Relaxed point defects in Al5Sb3Te3 (Cm)

Each is one defect in a periodic cell, named by the atoms that it adds and removes. Nearby atoms may have rearranged, and its site needn't be the most stable one. Unless it was free, the lattice is the bulk crystal's, which may come from another functional.

One interstitial Sb atom (Al25Sb16Te15, charge +2, atomic moments summing to 0.5 μB), loosely relaxed in r2SCAN+rVV10:
56
Lattice="-9.8841 0 7.0061 -8.637 6.4189 -6.9893 -8.637 -6.4189 -6.9893" pbc="T T T"
Te -17.339 -0.125 -10.95
Al -22.32 0.011 -10.367
Al -14.711 0.016 -10.356
Te -11.191 -1.99 -7.839
Sb -21.9 -0.026 -7.792
Sb -14.497 0.072 -7.768
Te -18.624 2.041 -7.76
Te -11.15 1.962 -7.847
Te -18.658 -2.028 -7.74
Al -16.03 -1.972 -7.173
Al -16.045 2.089 -7.091
Al -12.435 -4.203 -7.046
Al -12.397 4.122 -7.007
Sb -9.206 -5.395 -6.576
Sb -16.074 -2.025 -4.505
Te -19.811 0.006 -4.505
Te -12.376 0.009 -4.509
Sb -23.509 2.169 -4.451
Sb -12.414 -4.278 -4.381
Sb -23.494 -2.145 -4.425
Sb -8.667 -2.13 -4.406
Sb -16.114 2.136 -4.404
Sb -8.674 2.088 -4.437
Sb -12.434 4.263 -4.364
Al -17.25 -4.253 -3.765
Al -21.013 -2.107 -3.476
Al -13.611 -2.085 -3.468
Al -6.178 -2.108 -3.464
Al -21.021 2.135 -3.49
Al -6.197 2.143 -3.463
Al -17.282 4.318 -3.454
Al -9.94 -4.223 -3.401
Al -17.396 0.027 -3.379
Al -9.965 -0.007 -3.377
Al -13.638 2.088 -3.447
Al -10.007 4.066 -3.343
Te -17.063 -3.938 -1.151
Sb -2.75 -0.042 -0.958
Te -6.277 -2.005 -0.819
Te -13.592 -1.944 -0.816
Sb -16.991 0.128 -0.795
Sb -9.572 0.05 -0.792
Te -13.697 2.002 -0.808
Te -6.336 2.08 -0.828
Te -17.365 4.515 -0.814
Al -14.594 -4.312 -0.121
Al -11.02 -2.016 -0.105
Al -18.504 -1.877 -0.079
Al -11.12 2.049 -0.098
Al -18.471 2.177 -0.113
Al -14.776 4.366 -0.116
Te -7.422 -0.034 2.419
Te -14.88 0.014 2.487
Sb -11.123 -2.148 2.575
Sb -11.167 2.151 2.574
Al -12.399 -0.012 3.438

One interstitial Sb atom (Al25Sb16Te15, charge -2, atomic moments summing to 0.4 μB), loosely relaxed in r2SCAN+rVV10:
56
Lattice="-9.8841 0 7.0061 -8.637 6.4189 -6.9893 -8.637 -6.4189 -6.9893" pbc="T T T"
Te -17.45 0.027 -11.476
Al -14.99 0.098 -10.47
Sb -14.593 0.083 -7.881
Te -11.252 -2.068 -7.849
Te -18.593 -2.011 -7.825
Sb -22.035 0.004 -7.759
Te -18.7 2.016 -7.78
Te -11.227 1.972 -7.828
Al -15.988 -2.009 -7.165
Al -12.366 -4.377 -7.102
Al -16.122 2.041 -7.063
Al -12.375 4.273 -7.074
Sb -15.86 -1.913 -4.487
Te -19.897 0.073 -4.507
Te -12.31 0.074 -4.501
Sb -23.552 2.169 -4.536
Sb -12.504 -4.323 -4.405
Sb -23.547 -2.017 -4.364
Sb -16.201 2.118 -4.393
Sb -8.681 2.139 -4.411
Sb -12.412 4.251 -4.422
Sb -18.546 -3.401 -4.293
Sb -8.879 -2.136 -4.347
Al -20.914 -2.197 -3.501
Al -21.117 2.142 -3.471
Al -13.692 2.14 -3.522
Al -6.167 2.158 -3.51
Al -9.931 4.278 -3.461
Al -10.052 -4.309 -3.435
Al -6.419 -2.307 -3.398
Al -13.467 -2.041 -3.434
Al -17.466 -0.047 -3.411
Al -17.333 4.306 -3.406
Al -13.689 6.342 -3.361
Al -9.957 0.081 -3.275
Al -16.436 -4.244 -2.926
Te -13.602 2.078 -0.927
Te -6.334 -2.067 -0.766
Te -13.673 -1.947 -0.805
Sb -17.099 -0.105 -0.809
Te -6.295 2.026 -0.85
Te -17.404 4.333 -0.764
Sb -2.291 -0.078 -0.749
Sb -9.611 0.014 -0.68
Te -17.594 -4.571 -0.494
Al -14.93 -4.303 -0.362
Al -11.116 -2.036 -0.051
Al -18.528 1.99 -0.093
Al -14.801 4.311 -0.07
Al -18.589 -2.146 -0.048
Al -10.981 2.103 0.167
Sb -12.495 1.822 2.337
Te -7.446 -0.032 2.55
Sb -11.182 -2.164 2.63
Te -15.146 -0.207 2.599
Al -12.699 -0.305 3.736

One interstitial Al atom (Al26Sb15Te15, charge +3), loosely relaxed in r2SCAN+rVV10:
56
Lattice="-9.8841 0 7.0061 -8.637 6.4189 -6.9893 -8.637 -6.4189 -6.9893" pbc="T T T"
Te -17.314 -0.004 -11.475
Al -22.323 0.002 -10.366
Al -14.92 0.005 -10.311
Te -18.58 -1.995 -7.781
Te -11.186 -2.005 -7.784
Sb -21.906 0.007 -7.775
Te -18.586 1.991 -7.788
Te -11.185 2.004 -7.792
Sb -14.507 0.006 -7.736
Al -12.304 -4.347 -7.093
Al -15.985 -2.068 -7.109
Al -15.993 2.074 -7.113
Al -12.301 4.347 -7.096
Te -19.796 -0.004 -4.49
Te -12.355 -0.005 -4.505
Sb -12.383 -4.316 -4.404
Sb -16.082 -2.161 -4.421
Sb -23.479 -2.084 -4.357
Sb -8.696 -2.142 -4.376
Sb -23.479 2.089 -4.356
Sb -8.697 2.141 -4.375
Sb -16.086 2.16 -4.424
Sb -12.38 4.316 -4.405
Al -13.588 -2.125 -3.561
Al -13.589 2.125 -3.579
Al -17.285 -4.308 -3.452
Al -17.326 0 -3.538
Al -9.901 -4.316 -3.444
Al -6.227 -2.233 -3.437
Al -20.986 -2.109 -3.418
Al -9.948 0.001 -3.372
Al -20.983 2.112 -3.426
Al -6.228 2.241 -3.44
Al -17.282 4.307 -3.446
Al -9.9 4.316 -3.437
Sb -17.345 -0.001 -0.892
Te -13.559 2.163 -0.861
Te -17.374 -4.464 -0.81
Te -13.573 -2.162 -0.843
Te -6.241 -2 -0.817
Sb -9.533 -0.003 -0.793
Sb -2.2 0 -0.766
Te -6.241 2.003 -0.822
Te -17.37 4.453 -0.805
Al -14.848 -4.462 -0.021
Al -18.537 -2.22 -0.021
Al -10.926 -2.065 -0.037
Al -14.888 0.011 -0.016
Al -10.918 2.064 -0.034
Al -18.541 2.217 -0.02
Al -14.84 4.469 -0.022
Te -7.455 -0.005 2.486
Sb -11.136 -2.156 2.614
Sb -11.142 2.156 2.616
Te -14.833 0.002 2.661
Al -12.282 0 3.652

One interstitial Al atom (Al26Sb15Te15, charge +2, atomic moments summing to 0.2 μB), relaxed in r2SCAN+rVV10:
56
Lattice="-9.8841 0 7.0061 -8.637 6.4189 -6.9893 -8.637 -6.4189 -6.9893" pbc="T T T"
Te -17.308 0.008 -11.476
Al -14.908 -0.013 -10.322
Te -18.569 -1.991 -7.794
Te -11.185 -2.019 -7.788
Sb -21.927 0.028 -7.775
Te -18.6 1.98 -7.771
Te -11.183 2.01 -7.795
Sb -14.517 -0.005 -7.747
Al -12.313 -4.349 -7.087
Al -15.98 -2.078 -7.106
Al -16.007 2.049 -7.075
Al -12.298 4.365 -7.123
Te -19.79 0.008 -4.496
Te -12.347 0.013 -4.542
Sb -12.384 -4.295 -4.397
Sb -16.079 -2.158 -4.42
Sb -23.472 -2.112 -4.365
Sb -8.691 -2.144 -4.362
Sb -16.077 2.15 -4.398
Sb -8.687 2.144 -4.376
Sb -12.373 4.359 -4.445
Sb -23.485 2.081 -4.348
Al -13.581 -2.088 -3.557
Al -13.551 2.168 -3.624
Al -17.327 -0.005 -3.514
Al -9.902 4.325 -3.452
Al -13.686 -6.397 -3.378
Al -17.292 -4.296 -3.441
Al -9.902 -4.309 -3.427
Al -6.233 -2.261 -3.376
Al -20.975 -2.106 -3.424
Al -9.953 0.01 -3.374
Al -20.983 2.124 -3.429
Al -6.212 2.208 -3.439
Al -17.282 4.309 -3.45
Sb -17.356 -0.053 -0.882
Te -13.511 2.189 -0.94
Te -17.391 -4.499 -0.795
Te -13.599 -2.117 -0.845
Te -6.26 -2.035 -0.766
Sb -9.54 -0.014 -0.797
Sb -2.196 0.013 -0.788
Te -6.251 1.982 -0.812
Te -17.358 4.409 -0.803
Al -10.951 -2.065 -0.051
Al -10.91 2.077 -0.063
Al -14.86 -4.429 -0.014
Al -18.535 -2.248 -0.007
Al -14.902 0.094 0.035
Al -18.529 2.177 -0.021
Al -14.816 4.451 -0.034
Te -7.457 0.007 2.488
Sb -11.137 -2.146 2.604
Sb -11.141 2.157 2.592
Te -14.86 -0.069 2.711
Al -12.295 0.009 3.636

Te in place of one Al atom (Al24Sb15Te16, charge +3), relaxed in r2SCAN+rVV10:
55
Lattice="-9.8841 0 7.0061 -8.637 6.4189 -6.9893 -8.637 -6.4189 -6.9893" pbc="T T T"
Te -17.327 -0.016 -11.515
Al -14.845 -0.076 -10.6
Sb -14.69 -0.336 -7.965
Te -11.989 -1.606 -7.857
Sb -21.875 -0.007 -7.795
Te -18.386 1.96 -7.82
Te -11.185 2.129 -7.804
Te -18.604 -2.015 -7.743
Al -12.443 -4.222 -7.12
Al -16.097 -2.391 -6.995
Al -15.783 2.034 -7.021
Al -12.203 4.508 -7.05
Sb -23.538 -2.225 -4.539
Te -12.429 0.027 -4.499
Sb -12.379 -4.255 -4.424
Te -19.8 -0.002 -4.426
Sb -23.445 2.112 -4.381
Sb -16.053 2.082 -4.366
Sb -8.699 2.167 -4.396
Sb -12.37 4.335 -4.385
Sb -16.065 -2.182 -4.326
Sb -8.661 -2.053 -4.187
Al -9.893 -4.332 -3.477
Al -6.212 2.082 -3.477
Al -17.29 4.282 -3.521
Al -13.65 -6.376 -3.388
Al -17.298 -4.338 -3.408
Al -21.151 -2.055 -3.431
Al -13.558 -2.12 -3.417
Al -6.073 -2.138 -3.429
Al -17.364 -0.041 -3.377
Al -10.05 0.131 -3.353
Al -20.957 2.167 -3.438
Al -13.563 2.169 -3.445
Al -9.899 4.317 -3.411
Te -17.329 4.399 -0.875
Te -6.158 -2.051 -0.779
Te -13.561 -2 -0.784
Sb -9.584 -0.011 -0.773
Sb -2.175 0.209 -0.792
Te -6.335 1.792 -0.84
Te -13.637 1.977 -0.817
Te -17.172 -4.599 -0.74
Sb -16.875 0.071 -0.735
Al -14.732 4.335 -0.196
Al -14.61 -4.333 -0.065
Te -18.606 -2.098 -0.071
Al -10.975 -2.129 -0.087
Al -18.519 2.132 -0.058
Al -11.069 2.064 -0.015
Te -14.839 -0.019 2.504
Te -7.447 -0.002 2.487
Sb -11.144 -2.102 2.581
Sb -11.176 2.196 2.697
Al -12.412 0.026 3.629

Te in place of one Al atom (Al24Sb15Te16, charge +2, atomic moments summing to 0.5 μB), relaxed in r2SCAN+rVV10:
55
Lattice="-9.8841 0 7.0061 -8.637 6.4189 -6.9893 -8.637 -6.4189 -6.9893" pbc="T T T"
Te -17.323 -0.002 -11.508
Al -14.862 -0.047 -10.507
Al -22.284 0.022 -10.377
Sb -14.686 -0.181 -7.887
Te -18.599 -2.023 -7.755
Te -11.81 -1.671 -7.827
Sb -21.821 -0.056 -7.803
Te -18.484 2 -7.816
Te -11.189 2.104 -7.808
Al -12.391 -4.232 -7.128
Al -12.238 4.474 -7.069
Al -16.064 -2.269 -7.022
Al -15.896 2.064 -7.044
Sb -23.517 -2.182 -4.484
Te -12.427 0.026 -4.497
Sb -12.388 -4.267 -4.431
Te -19.793 -0.008 -4.424
Sb -23.454 2.105 -4.402
Sb -16.075 2.095 -4.37
Sb -8.695 2.175 -4.394
Sb -12.373 4.319 -4.4
Sb -16.073 -2.178 -4.34
Sb -8.676 -2.048 -4.207
Al -9.908 -4.32 -3.476
Al -6.084 -2.138 -3.457
Al -6.202 2.108 -3.473
Al -17.296 4.286 -3.503
Al -17.256 -4.365 -3.416
Al -21.097 -2.085 -3.404
Al -13.569 -2.124 -3.428
Al -17.358 -0.038 -3.365
Al -10.041 0.132 -3.351
Al -20.973 2.156 -3.443
Al -13.582 2.164 -3.449
Al -9.902 4.327 -3.421
Te -17.336 4.387 -0.855
Te -17.091 -4.718 -0.797
Te -13.593 -2.019 -0.79
Te -6.192 -2.036 -0.806
Sb -9.59 0.012 -0.774
Sb -2.176 0.159 -0.787
Te -6.312 1.88 -0.836
Te -13.657 1.979 -0.812
Sb -16.927 0.053 -0.718
Al -14.737 4.343 -0.158
Al -14.583 -4.393 -0.091
Te -18.639 -2.146 -0.089
Al -11.015 -2.088 -0.093
Al -18.522 2.124 -0.06
Al -11.078 2.069 -0.02
Te -14.839 -0.002 2.504
Te -7.428 -0.031 2.454
Sb -11.152 -2.107 2.584
Sb -11.144 2.175 2.689
Al -12.412 0.024 3.632

Al in place of one Te atom (Al26Sb15Te14, charge +1), loosely relaxed in r2SCAN+rVV10:
55
Lattice="-9.8841 0 7.0061 -8.637 6.4189 -6.9893 -8.637 -6.4189 -6.9893" pbc="T T T"
Te -17.314 -0.013 -11.512
Al -22.25 0 -10.343
Al -14.884 0.096 -10.349
Te -18.549 -2.058 -7.853
Te -11.157 -2.003 -7.809
Sb -14.567 0.157 -7.755
Te -18.622 1.861 -7.781
Te -11.273 2.047 -7.8
Sb -21.953 0.015 -7.735
Al -12.57 4.357 -7.164
Al -12.275 -4.311 -7.077
Al -15.957 -1.98 -7.115
Al -16.057 2.265 -6.964
Te -19.783 -0.008 -4.469
Te -12.354 -0.016 -4.496
Sb -12.348 -4.291 -4.391
Sb -8.585 -2.202 -4.411
Sb -16.051 -2.138 -4.429
Sb -23.48 -2.049 -4.372
Sb -8.652 2.116 -4.42
Sb -12.426 4.282 -4.439
Sb -16.076 2.045 -4.301
Sb -23.538 2.279 -4.311
Al -17.212 -4.324 -3.515
Al -20.977 -2.132 -3.457
Al -13.566 -2.131 -3.457
Al -9.887 -0.074 -3.502
Al -6.141 2.181 -3.499
Al -9.893 4.271 -3.527
Al -9.858 -4.319 -3.426
Al -21.028 2.116 -3.437
Al -13.564 2.105 -3.435
Al -17.268 4.222 -3.421
Al -6.109 -1.859 -3.287
Al -17.366 -0.062 -3.335
Te -17.34 -4.447 -0.861
Sb -9.538 -0.237 -0.882
Te -13.658 -1.999 -0.81
Al -6.987 -1.704 -0.799
Sb -2.366 -0.081 -0.846
Te -13.496 1.968 -0.795
Te -6.219 2.052 -0.847
Te -17.328 4.399 -0.785
Sb -17.057 0.021 -0.747
Al -11.087 -2.251 -0.091
Al -18.443 -2.113 -0.103
Al -10.876 2.017 -0.081
Al -18.539 2.105 -0.096
Al -14.715 4.314 -0.07
Al -14.789 -4.326 -0.032
Te -14.804 0.096 2.403
Te -7.379 -0.106 2.45
Sb -11.119 -2.172 2.592
Sb -11.075 2.126 2.585
Al -12.38 -0.001 3.532

Al in place of one Te atom (Al26Sb15Te14, charge +3), loosely relaxed in r2SCAN+rVV10:
55
Lattice="-9.8841 0 7.0061 -8.637 6.4189 -6.9893 -8.637 -6.4189 -6.9893" pbc="T T T"
Te -17.306 -0.036 -11.544
Al -14.901 0.005 -10.404
Al -22.235 0.019 -10.342
Te -18.587 -2.016 -7.852
Te -11.093 -1.997 -7.795
Sb -14.466 -0.105 -7.805
Te -18.655 1.934 -7.85
Te -11.22 1.999 -7.791
Sb -21.971 0.047 -7.73
Al -12.157 -4.319 -7.056
Al -16.053 -2.079 -7.058
Al -12.23 4.361 -7.044
Al -16.267 1.509 -6.902
Te -19.796 -0.005 -4.483
Te -12.377 -0.037 -4.538
Sb -8.653 2.128 -4.454
Sb -12.35 -4.285 -4.397
Sb -16.058 -2.151 -4.394
Sb -8.57 -2.184 -4.382
Sb -23.448 -2.089 -4.423
Sb -12.409 4.278 -4.374
Sb -16.064 2.055 -4.344
Sb -23.571 2.252 -4.218
Al -9.916 -0.048 -3.569
Al -6.137 2.148 -3.608
Al -17.25 -4.33 -3.539
Al -9.842 -4.327 -3.507
Al -13.544 2.068 -3.451
Al -17.297 4.225 -3.503
Al -9.873 4.271 -3.519
Al -20.966 -2.134 -3.446
Al -13.562 -2.133 -3.439
Al -21.033 2.103 -3.429
Al -17.394 -0.062 -3.327
Al -6.215 -1.967 -3.052
Te -17.321 -4.468 -0.871
Sb -9.723 -0.07 -0.934
Sb -2.212 -0.036 -0.853
Te -6.123 2.034 -0.914
Te -17.309 4.408 -0.866
Te -13.645 -1.983 -0.792
Sb -16.991 0.02 -0.751
Te -13.58 1.963 -0.808
Al -7.049 -0.564 -0.663
Al -11.085 -2.177 -0.062
Al -18.374 -2.114 -0.097
Al -18.484 2.1 -0.13
Al -11.014 2.117 -0.072
Al -14.72 4.326 -0.12
Al -14.8 -4.292 0.019
Te -7.351 -0.116 2.349
Te -14.873 -0.07 2.545
Sb -11.15 -2.172 2.592
Sb -11.117 2.115 2.584
Al -12.403 -0.011 3.542

Al in place of one Te atom (Al26Sb15Te14, charge -3), loosely relaxed in r2SCAN+rVV10:
55
Lattice="-9.8841 0 7.0061 -8.637 6.4189 -6.9893 -8.637 -6.4189 -6.9893" pbc="T T T"
Te -17.303 -0.027 -11.458
Al -14.844 0.038 -10.345
Te -18.537 -2.076 -7.821
Te -11.193 -2.059 -7.813
Sb -21.938 -0.005 -7.777
Sb -14.575 0.208 -7.764
Te -18.494 1.968 -7.824
Te -11.159 2.078 -7.836
Al -15.711 2.671 -7.368
Al -12.971 4.374 -7.387
Al -12.252 -4.451 -7.147
Al -15.909 -1.955 -7.149
Sb -12.378 4.245 -4.567
Te -19.761 -0.041 -4.48
Te -12.37 -0.01 -4.462
Sb -16.045 2.104 -4.541
Sb -12.369 -4.336 -4.441
Sb -8.532 -2.176 -4.372
Sb -23.501 -2.138 -4.385
Sb -16.065 -2.134 -4.438
Sb -8.656 2.097 -4.429
Sb -23.523 2.21 -4.349
Al -9.879 -4.271 -3.459
Al -20.995 -2.152 -3.454
Al -13.569 -2.166 -3.482
Al -6.136 2.045 -3.512
Al -13.604 2.17 -3.466
Al -17.265 4.19 -3.466
Al -9.929 4.255 -3.499
Al -17.274 -4.284 -3.439
Al -9.891 -0.082 -3.444
Al -17.301 0.032 -3.387
Al -21.015 2.083 -3.444
Al -13.586 6.336 -3.399
Al -6.116 -2.161 -2.789
Te -17.359 -4.4 -0.798
Te -13.619 -2.061 -0.829
Sb -2.298 -0.204 -0.76
Sb -9.63 -0.068 -0.82
Sb -17.002 -0.036 -0.784
Te -13.627 2.004 -0.801
Te -6.238 2.039 -0.841
Te -17.335 4.37 -0.814
Al -6.784 -1.201 -0.516
Al -11.031 -2.204 -0.114
Al -18.499 2.031 -0.131
Al -11.034 2.042 -0.078
Al -14.755 4.338 -0.087
Al -14.773 -4.368 -0.038
Al -18.497 -2.07 -0.033
Te -14.86 -0.121 2.547
Sb -11.139 -2.169 2.58
Te -7.44 -0.024 2.556
Sb -11.138 2.085 2.612
Al -12.447 -0.041 3.65

Al in place of one Te atom (Al26Sb15Te14, charge +2, atomic moments summing to 0.4 μB), relaxed in r2SCAN+rVV10:
55
Lattice="-9.8841 0 7.0061 -8.637 6.4189 -6.9893 -8.637 -6.4189 -6.9893" pbc="T T T"
Te -17.307 -0.045 -11.527
Al -14.892 0.027 -10.398
Al -22.25 0.014 -10.297
Te -18.61 1.931 -7.859
Te -18.569 -2.071 -7.813
Te -11.134 -1.987 -7.837
Sb -14.47 -0.14 -7.795
Te -11.354 2.149 -7.757
Sb -21.942 0.041 -7.7
Al -12.149 -4.333 -7.088
Al -16.028 -2.152 -7.057
Al -12.673 4.506 -7.027
Al -16.215 1.551 -6.888
Sb -8.66 -2.177 -4.489
Te -19.81 0.035 -4.466
Te -12.36 -0.018 -4.5
Sb -12.367 -4.303 -4.41
Sb -16.062 -2.15 -4.383
Sb -23.459 -2.081 -4.42
Sb -8.667 2.121 -4.436
Sb -12.402 4.299 -4.352
Sb -16.054 2.108 -4.325
Sb -23.574 2.259 -4.264
Al -6.137 2.141 -3.613
Al -17.244 -4.328 -3.473
Al -9.857 -4.327 -3.529
Al -20.967 -2.132 -3.482
Al -13.553 -2.137 -3.45
Al -9.902 -0.056 -3.502
Al -17.304 4.276 -3.453
Al -9.881 4.268 -3.488
Al -17.387 -0.029 -3.355
Al -21.063 2.137 -3.384
Al -13.529 2.098 -3.424
Al -6.265 -1.916 -3.323
Sb -9.497 -0.169 -0.882
Te -6.105 1.935 -0.932
Te -17.328 -4.437 -0.827
Te -13.604 -2.009 -0.803
Al -6.647 -0.858 -0.824
Sb -2.286 -0.112 -0.819
Sb -17.059 0.08 -0.765
Te -13.52 1.951 -0.792
Te -17.314 4.398 -0.82
Al -18.424 -2.082 -0.159
Al -11.036 -2.175 -0.055
Al -10.913 2.004 -0.063
Al -18.603 2.131 -0.12
Al -14.703 4.313 -0.108
Al -14.785 -4.309 0.009
Te -14.824 0.008 2.403
Te -7.374 -0.064 2.471
Sb -11.151 -2.168 2.606
Sb -11.099 2.101 2.601
Al -12.42 -0.011 3.57

Al in place of one Te atom (Al26Sb15Te14, charge -2, atomic moments summing to 0.3 μB), loosely relaxed in r2SCAN+rVV10:
55
Lattice="-9.8841 0 7.0061 -8.637 6.4189 -6.9893 -8.637 -6.4189 -6.9893" pbc="T T T"
Te -17.304 -0.027 -11.455
Al -22.249 -0.038 -10.347
Al -14.855 0.059 -10.337
Te -11.224 -2.003 -7.853
Te -18.532 -2.104 -7.774
Te -18.633 1.902 -7.817
Te -11.23 2.155 -7.796
Sb -21.963 0.002 -7.745
Sb -14.573 0.135 -7.746
Al -15.996 2.352 -7.185
Al -12.65 4.544 -7.15
Al -12.262 -4.378 -7.137
Al -15.915 -2.028 -7.125
Sb -8.657 -2.177 -4.467
Te -19.794 0.01 -4.455
Te -12.364 -0.003 -4.466
Sb -12.385 -4.313 -4.43
Sb -23.507 -2.108 -4.387
Sb -16.064 -2.142 -4.42
Sb -16.084 2.083 -4.437
Sb -8.665 2.103 -4.415
Sb -12.338 4.285 -4.431
Sb -23.54 2.233 -4.349
Al -17.258 -4.316 -3.465
Al -9.896 -4.296 -3.459
Al -20.996 -2.148 -3.491
Al -13.572 -2.142 -3.46
Al -6.146 2.095 -3.504
Al -13.597 2.159 -3.472
Al -9.905 -0.067 -3.415
Al -17.343 -0.008 -3.362
Al -21.042 2.143 -3.417
Al -17.285 4.223 -3.448
Al -9.878 4.261 -3.434
Al -6.228 -2.002 -3.231
Te -17.335 -4.397 -0.82
Te -13.624 -2.023 -0.812
Sb -9.468 -0.151 -0.812
Sb -17.057 -0.017 -0.767
Sb -2.161 -0.032 -0.77
Te -13.593 2.009 -0.821
Te -6.221 1.99 -0.845
Te -17.342 4.375 -0.801
Al -6.512 -1.737 -0.736
Al -11.032 -2.174 -0.113
Al -18.535 -2.087 -0.116
Al -10.97 1.953 -0.11
Al -18.544 2.062 -0.114
Al -14.76 4.327 -0.085
Al -14.769 -4.337 -0.035
Te -14.814 0.007 2.436
Te -7.419 -0.052 2.522
Sb -11.147 -2.143 2.584
Sb -11.121 2.092 2.581
Al -12.435 -0.006 3.645

Al in place of one Sb atom (Al26Sb14Te15, charge -1, atomic moments summing to 0.4 μB), loosely relaxed in r2SCAN+rVV10:
55
Lattice="-9.8841 0 7.0061 -8.637 6.4189 -6.9893 -8.637 -6.4189 -6.9893" pbc="T T T"
Te -17.333 -0.038 -11.47
Al -22.29 0.005 -10.359
Al -14.906 0.016 -10.38
Te -18.572 -2.032 -7.796
Te -11.191 -2.015 -7.848
Sb -21.95 0.01 -7.761
Sb -14.534 0.019 -7.784
Te -18.583 1.988 -7.784
Te -11.162 2.023 -7.81
Al -12.288 -4.325 -7.071
Al -15.979 -2.06 -7.094
Al -16.011 2.08 -7.091
Al -12.273 4.352 -7.071
Al -8.699 -2.191 -4.46
Te -19.824 0.009 -4.475
Te -12.316 -0.029 -4.462
Sb -12.357 -4.302 -4.382
Sb -23.506 -2.112 -4.41
Sb -16.078 -2.114 -4.408
Sb -16.079 2.115 -4.404
Sb -8.67 2.115 -4.413
Sb -23.578 2.191 -4.383
Sb -12.372 4.278 -4.385
Al -17.29 -4.281 -3.467
Al -9.793 -4.23 -3.476
Al -21.018 -2.134 -3.462
Al -13.573 -2.136 -3.458
Al -21.059 2.144 -3.452
Al -13.572 2.097 -3.47
Al -6.176 2.139 -3.478
Al -17.3 4.278 -3.454
Al -9.872 4.269 -3.453
Al -6.354 -2.049 -3.408
Al -9.805 -0.079 -3.389
Al -17.38 0.009 -3.372
Te -17.356 -4.374 -0.836
Te -13.641 -2.028 -0.806
Te -6.217 -2.016 -0.759
Sb -17.017 -0.024 -0.799
Sb -9.589 -0.019 -0.771
Sb -2.197 0.017 -0.778
Te -13.643 2.018 -0.819
Te -6.229 2.023 -0.824
Te -17.362 4.4 -0.812
Al -14.797 -4.343 -0.085
Al -11.051 -2.091 -0.1
Al -18.451 2.047 -0.1
Al -11.061 2.053 -0.115
Al -14.776 4.357 -0.104
Al -18.512 -2.053 0.013
Te -14.858 -0.01 2.547
Te -7.45 -0.011 2.511
Sb -11.166 -2.134 2.594
Sb -11.151 2.127 2.576
Al -12.422 0.009 3.635

Te in place of one Sb atom (Al50Sb29Te31, charge +1), relaxed in r2SCAN+rVV10:
110
Lattice="-4.9328 -12.8378 -6.9927 -4.9328 12.8378 -6.9927 13.5883 6.4189 -7.0095" pbc="T T T"
Te 3.672 6.417 -18.469
Sb -0.028 4.287 -18.406
Al 6.165 2.115 -17.469
Al 2.46 4.27 -17.463
Al 6.125 6.416 -17.493
Al 2.462 8.566 -17.464
Al 6.163 10.715 -17.467
Te 6.121 -2.017 -14.81
Sb -4.641 0.002 -14.772
Sb 2.764 0.006 -14.782
Te -1.286 2.026 -14.807
Te 6.142 2.037 -14.817
Te 2.395 4.411 -14.81
Sb -0.954 6.425 -14.782
Te 6.275 6.417 -14.841
Te 2.394 8.426 -14.81
Te 6.142 10.797 -14.816
Te 6.121 14.86 -14.811
Al 4.999 -4.348 -14.102
Al 1.3 -2.063 -14.095
Al -6.116 2.062 -14.099
Al 1.286 2.056 -14.087
Al -2.409 4.353 -14.095
Al 1.286 10.782 -14.085
Al 4.924 4.255 -14.049
Al 4.924 8.579 -14.049
Te 1.206 -6.425 -11.47
Te -2.488 -0.002 -11.47
Te 4.917 -0.004 -11.477
Te -6.197 6.415 -11.461
Te 1.199 6.419 -11.469
Te 8.608 6.416 -11.491
Te 4.917 12.836 -11.476
Sb -2.49 -4.291 -11.408
Sb 4.906 -4.291 -11.413
Sb -6.182 -2.154 -11.392
Sb 1.208 -2.134 -11.41
Sb 8.611 -2.124 -11.421
Sb -6.183 2.148 -11.392
Sb 1.206 2.134 -11.404
Sb 8.618 2.131 -11.41
Sb -2.493 4.292 -11.408
Sb 4.919 4.299 -11.384
Sb 4.921 8.536 -11.384
Sb -2.502 8.552 -11.402
Sb 1.202 10.702 -11.402
Sb 8.62 10.708 -11.41
Sb 8.612 14.962 -11.42
Al 3.697 -2.132 -10.456
Al 3.696 2.119 -10.46
Al 11.111 2.131 -10.461
Al 3.694 10.715 -10.462
Al 11.111 10.703 -10.458
Al 3.696 14.965 -10.459
Al -0.008 -8.553 -10.447
Al -3.756 -6.42 -10.371
Al 3.639 -6.42 -10.377
Al 0 -4.291 -10.45
Al -3.684 -2.134 -10.443
Al -0.052 -0.004 -10.372
Al 7.346 0.003 -10.376
Al -3.684 2.132 -10.445
Al -0.007 4.286 -10.445
Al 7.422 4.287 -10.446
Al -3.76 6.419 -10.369
Al 3.617 6.418 -10.362
Al 11.054 6.418 -10.395
Al 7.425 8.55 -10.448
Al -0.014 8.551 -10.445
Al -0.059 12.839 -10.37
Al 7.347 12.834 -10.377
Te -3.767 -10.817 -7.801
Te -0.062 -8.443 -7.8
Sb -3.415 -6.42 -7.781
Te -0.064 -4.39 -7.805
Te -3.765 -2.014 -7.804
Te 3.646 -2.019 -7.813
Sb 0.29 0.005 -7.783
Sb 7.696 -0.003 -7.788
Te -3.769 2.018 -7.804
Te 3.65 2.023 -7.82
Te -0.068 4.394 -7.804
Te 7.348 4.398 -7.808
Sb -3.413 6.427 -7.779
Sb 3.987 6.416 -7.779
Sb 11.391 6.421 -7.804
Te -0.062 8.445 -7.799
Te 7.348 8.441 -7.81
Te -3.766 10.821 -7.8
Te 3.653 10.812 -7.823
Al -4.884 -8.485 -7.101
Al -4.856 -4.348 -7.082
Al 2.519 -4.345 -7.097
Al -1.173 -2.057 -7.091
Al -1.179 2.062 -7.09
Al 6.23 2.065 -7.1
Al 2.518 4.346 -7.098
Al -4.855 4.354 -7.082
Al 9.933 4.352 -7.109
Al -4.885 8.49 -7.101
Al 2.524 8.489 -7.103
Al -1.181 10.779 -7.105
Te 2.441 -0.004 -4.472
Te -1.262 6.413 -4.469
Sb -1.268 -2.134 -4.407
Sb -1.268 2.131 -4.405
Sb 6.137 2.132 -4.413
Sb 2.435 4.283 -4.411
Al 1.223 -2.128 -3.453
Al 1.226 2.126 -3.456
